Relaxed structures: F-43m AlSb(100) on Pnnm FeAs2(101)

2 cells of AlSb(100) on 1 of FeAs2(101), with [001] along [010]; the film is strained by −3.1% and −3.5% in the plane and +3.4% along its normal. The learned potential PET-MAD placed the film on the substrate, for up to three pairs of terminations. DFT then relaxed up to 6 Å on each side of the interface, with the rest of the substrate held and the rest of the film rigid, and the same atoms of each slab alone.

The interface (16 Al, 36 As, 18 Fe and 16 Sb atoms), relaxed in r2SCAN+rVV10:
86
Lattice="5.9521 0 0 0 5.9724 0 0 0 60.48" pbc="T T F"
As 0.867 1.219 7.533
As 2.109 4.206 7.527
Fe 2.918 2.101 7.958
Fe 0.061 5.087 7.955
As 5.118 2.955 8.104
As 3.812 5.944 8.104
As 2.159 2.828 9.97
As 0.819 5.809 9.971
Fe 2.988 0.652 10.404
Fe 5.941 3.637 10.406
As 5.124 1.507 10.808
As 3.806 4.496 10.809
As 2.158 1.445 12.446
As 0.818 4.431 12.446
Fe 0 2.266 12.894
Fe 2.976 5.252 12.894
As 5.134 0.1 13.343
As 3.794 3.087 13.343
As 2.158 0.072 14.959
As 0.818 3.058 14.959
Fe 0 0.893 15.407
Fe 2.976 3.879 15.407
As 3.794 1.714 15.856
As 5.134 4.7 15.856
As 0.818 1.685 17.472
As 2.158 4.671 17.472
Fe 2.976 2.506 17.92
Fe 0 5.492 17.92
As 3.794 0.341 18.369
As 5.134 3.327 18.369
As 0.818 0.312 19.985
As 2.158 3.298 19.985
Fe 2.976 1.133 20.433
Fe 0 4.119 20.433
As 5.134 1.954 20.882
As 3.794 4.94 20.882
As 2.158 1.925 22.498
As 0.818 4.911 22.498
Fe 0 2.746 22.946
Fe 2.976 5.732 22.946
As 5.134 0.581 23.395
As 3.794 3.567 23.395
As 2.152 0.545 25.003
As 0.819 3.523 25.022
Fe 0.012 1.371 25.443
Fe 2.964 4.366 25.48
As 3.796 2.2 25.848
As 5.148 5.167 25.92
As 0.847 2.111 27.565
As 2.127 5.084 27.61
Fe 5.918 0.021 27.947
Fe 2.993 2.957 27.935
As 3.801 0.835 28.239
As 5.135 3.712 28.363
Al 0.639 4.689 29.975
Sb 2.72 3.315 30.519
Sb 5.346 0.902 30.575
Al 4.292 4.829 32.014
Al 1.323 1.837 32.181
Sb 2.801 0.28 33.704
Sb 5.737 3.349 33.706
Al 4.244 1.841 35.292
Al 1.268 4.827 35.292
Sb 5.732 0.348 36.886
Sb 2.756 3.334 36.886
Al 1.268 1.841 38.481
Al 4.244 4.827 38.481
Sb 2.756 0.348 40.075
Sb 5.732 3.334 40.075
Al 4.244 1.841 41.669
Al 1.268 4.827 41.669
Sb 5.732 0.348 43.263
Sb 2.756 3.334 43.263
Al 1.268 1.841 44.857
Al 4.244 4.827 44.857
Sb 2.756 0.348 46.451
Sb 5.732 3.334 46.451
Al 4.244 1.841 48.046
Al 1.268 4.827 48.046
Sb 5.707 0.378 49.64
Sb 2.785 3.305 49.647
Al 1.259 1.844 51.299
Al 4.242 4.84 51.294
Al 4.23 1.864 52.047
Sb 2.54 0.14 52.932
Sb 5.946 3.561 52.928

The strained slab of F-43m AlSb(100) alone (16 Al and 16 Sb atoms), relaxed in r2SCAN+rVV10:
32
Lattice="5.9521 0 0 0 5.9724 0 0 0 35.84" pbc="T T F"
Sb 5.472 0.613 6.646
Sb 2.987 3.108 6.646
Al 1.252 4.844 7.143
Al 1.252 1.862 8.322
Al 4.227 4.849 8.322
Sb 2.728 0.359 9.955
Sb 5.729 3.369 9.954
Al 4.23 1.862 11.542
Al 1.254 4.848 11.542
Sb 5.718 0.369 13.136
Sb 2.742 3.355 13.136
Al 1.254 1.862 14.73
Al 4.23 4.848 14.73
Sb 2.742 0.369 16.324
Sb 5.718 3.355 16.324
Al 4.23 1.862 17.918
Al 1.254 4.848 17.918
Sb 5.718 0.369 19.512
Sb 2.742 3.355 19.512
Al 1.254 1.862 21.107
Al 4.23 4.848 21.107
Sb 2.742 0.369 22.701
Sb 5.718 3.355 22.701
Al 4.23 1.862 24.295
Al 1.254 4.848 24.295
Sb 5.693 0.4 25.89
Sb 2.771 3.327 25.896
Al 1.246 1.865 27.549
Al 4.229 4.862 27.544
Al 4.216 1.886 28.297
Sb 2.526 0.162 29.181
Sb 5.932 3.583 29.177

The interface (16 Al, 36 As, 18 Fe and 16 Sb atoms), relaxed in r2SCAN+rVV10:
86
Lattice="5.9521 0 0 0 5.9724 0 0 0 60.48" pbc="T T F"
As 0.867 1.219 6.709
As 2.109 4.206 6.703
Fe 2.918 2.101 7.134
Fe 0.061 5.087 7.131
As 5.118 2.955 7.28
As 3.812 5.944 7.28
As 2.159 2.828 9.147
As 0.819 5.809 9.147
Fe 2.988 0.652 9.58
Fe 5.941 3.637 9.582
As 5.124 1.507 9.985
As 3.806 4.496 9.985
As 2.158 1.445 11.622
As 0.818 4.431 11.622
Fe 0 2.266 12.071
Fe 2.976 5.252 12.071
As 5.134 0.1 12.519
As 3.794 3.087 12.519
As 2.158 0.072 14.135
As 0.818 3.058 14.135
Fe 0 0.893 14.584
Fe 2.976 3.879 14.584
As 3.794 1.714 15.032
As 5.134 4.7 15.032
As 0.818 1.685 16.648
As 2.158 4.671 16.648
Fe 2.976 2.506 17.096
Fe 0 5.492 17.096
As 3.794 0.341 17.545
As 5.134 3.327 17.545
As 0.818 0.312 19.161
As 2.158 3.298 19.161
Fe 2.976 1.133 19.609
Fe 0 4.119 19.609
As 5.134 1.954 20.058
As 3.794 4.94 20.058
As 2.158 1.925 21.674
As 0.818 4.911 21.674
Fe 0 2.746 22.122
Fe 2.976 5.732 22.122
As 5.134 0.581 22.571
As 3.794 3.567 22.571
As 2.159 0.531 24.194
As 0.819 3.544 24.17
Fe 5.949 1.381 24.642
Fe 2.97 4.348 24.619
As 3.78 2.195 25.072
As 5.136 5.186 25.09
As 0.818 2.155 26.688
As 2.145 5.047 26.752
Fe 2.966 2.94 27.138
Fe 0.029 0.013 27.165
As 3.785 0.731 27.503
As 5.114 3.814 27.646
Sb 1.757 1.311 29.114
Al 3.408 3.498 29.537
Al 5.547 5.493 29.541
Sb 4.569 1.546 31.105
Sb 1.574 4.567 31.18
Al 0.115 3.004 32.745
Al 3.074 0.102 32.75
Sb 1.589 1.55 34.336
Sb 4.565 4.536 34.336
Al 0.101 0.057 35.93
Al 3.077 3.043 35.93
Sb 4.565 1.55 37.524
Sb 1.589 4.536 37.524
Al 3.077 0.057 39.118
Al 0.101 3.043 39.118
Sb 1.589 1.55 40.713
Sb 4.565 4.536 40.713
Al 0.101 0.057 42.307
Al 3.077 3.043 42.307
Sb 4.565 1.55 43.901
Sb 1.589 4.536 43.901
Al 3.077 0.057 45.495
Al 0.101 3.043 45.495
Sb 1.589 1.55 47.089
Sb 4.565 4.536 47.089
Al 0.11 0.076 48.675
Al 3.06 3.029 48.682
Sb 4.576 1.558 50.29
Sb 1.591 4.552 50.285
Al 5.648 3.471 51.77
Al 3.492 5.633 51.774
Sb 4.51 4.489 53.804

The strained slab of F-43m AlSb(100) alone (16 Al and 16 Sb atoms), relaxed in r2SCAN+rVV10:
32
Lattice="5.9521 0 0 0 5.9724 0 0 0 40.32" pbc="T T F"
Sb 1.539 1.573 7.075
Al 0.488 0.478 9.1
Al 2.631 2.627 9.1
Sb 4.535 1.552 10.593
Sb 1.564 4.541 10.588
Al 3.06 0.048 12.202
Al 0.063 3.059 12.198
Sb 1.562 1.554 13.785
Sb 4.538 4.54 13.785
Al 0.074 0.061 15.379
Al 3.05 3.047 15.379
Sb 4.538 1.554 16.973
Sb 1.562 4.54 16.973
Al 3.05 0.061 18.567
Al 0.074 3.047 18.567
Sb 1.562 1.554 20.161
Sb 4.538 4.54 20.161
Al 0.074 0.061 21.755
Al 3.05 3.047 21.755
Sb 4.538 1.554 23.35
Sb 1.562 4.54 23.35
Al 3.05 0.061 24.944
Al 0.074 3.047 24.944
Sb 1.562 1.554 26.538
Sb 4.538 4.54 26.538
Al 0.083 0.08 28.124
Al 3.033 3.032 28.131
Sb 4.549 1.562 29.739
Sb 1.563 4.555 29.734
Al 5.621 3.474 31.219
Al 3.465 5.637 31.223
Sb 4.483 4.492 33.252
